Relaxed surfaces of LaMoO4 (C2/c)

Miller indices refer to the conventional cell with roughly a = 7.2 Å, b = 11.6 Å, c = 5.2 Å, beta = 129.3°. A slab's termination, or an adsorbate's site, needn't be the most stable one. Unless it was free, the lattice is the bulk crystal's, which may come from another functional.

A (010) slab with H added as an adsorbate (1 H, 8 La, 8 Mo and 32 O atoms, net moment 1 μB), relaxed in r2SCAN+U with the first 16 atoms held:
49
Lattice="5.576 0 0 1.0115 10.2549 0 0 0 26.0695" pbc="T T F"
O 4.246 2.953 6.623
O 2.036 4.712 6.616
O 4.754 8.083 6.623
O 2.542 9.84 6.616
La 5.688 1.296 7.453
La 6.194 6.424 7.453
Mo 3.147 3.858 7.762
Mo 3.653 8.986 7.762
O 1.794 2.664 8.487
O 4.529 5.015 8.472
O 2.299 7.793 8.486
O 5.034 10.143 8.474
O 1.516 0.175 9.304
O 4.308 2.377 9.315
O 2.021 5.303 9.303
O 4.815 7.504 9.314
Mo 2.907 1.281 9.998
Mo 3.408 6.414 9.996
La 5.95 3.849 10.44
La 6.449 8.97 10.442
O 3.546 0.032 11.214
O 2.264 2.526 11.216
O 4.054 5.161 11.206
O 2.774 7.658 11.215
O 5.062 2.525 12.346
O 0.762 0.039 12.355
O 1.267 5.171 12.356
O 5.569 7.659 12.354
La 3.17 3.854 13.113
La 3.669 8.962 13.145
Mo 0.163 1.297 13.562
Mo 6.199 6.414 13.58
O 4.817 5.264 14.246
O 4.332 0.16 14.273
O 1.507 2.441 14.262
O 1.997 7.54 14.291
O 4.603 2.652 15.068
O 1.741 5.039 15.075
O 5.039 7.735 15.058
O 2.335 10.175 15.069
Mo 6.368 9.086 15.674
Mo 0.385 3.837 15.789
La 2.933 1.299 16.129
La 3.433 6.375 16.091
O 4.823 4.7 16.932
O 1.5 3.014 16.954
O 5.451 10.003 17.001
O 1.858 7.941 17.112
H 1.541 8.199 17.983

A (010) slab (8 La, 8 Mo and 32 O atoms), relaxed in r2SCAN+U with the first 16 atoms held:
48
Lattice="5.576 0 0 1.0115 10.2549 0 0 0 26.0695" pbc="T T F"
O 4.246 2.953 6.623
O 2.036 4.712 6.616
O 4.754 8.083 6.623
O 2.542 9.84 6.616
La 5.688 1.296 7.453
La 6.194 6.424 7.453
Mo 3.147 3.858 7.762
Mo 3.653 8.986 7.762
O 1.794 2.664 8.487
O 4.529 5.015 8.472
O 2.299 7.793 8.486
O 5.034 10.143 8.474
O 1.516 0.175 9.304
O 4.308 2.377 9.315
O 2.021 5.303 9.303
O 4.815 7.504 9.314
Mo 2.904 1.284 9.997
Mo 3.41 6.412 9.997
La 5.947 3.846 10.441
La 6.453 8.974 10.441
O 3.545 0.031 11.21
O 2.268 2.53 11.215
O 4.051 5.159 11.21
O 2.775 7.658 11.214
O 0.757 0.035 12.356
O 5.057 2.533 12.356
O 1.262 5.161 12.357
O 5.563 7.66 12.355
La 3.162 3.85 13.127
La 3.668 8.978 13.127
Mo 5.696 1.284 13.572
Mo 6.203 6.412 13.571
O 4.298 0.185 14.259
O 1.514 2.389 14.261
O 4.803 5.312 14.259
O 2.019 7.517 14.262
O 4.581 2.673 15.089
O 1.74 5.025 15.088
O 5.088 7.799 15.087
O 2.245 10.152 15.088
Mo 5.952 3.845 15.806
Mo 6.458 8.971 15.805
La 2.907 1.283 16.115
La 3.415 6.411 16.115
O 4.848 4.727 16.947
O 1.99 8.098 16.949
O 5.348 9.85 16.946
O 1.483 2.97 16.95
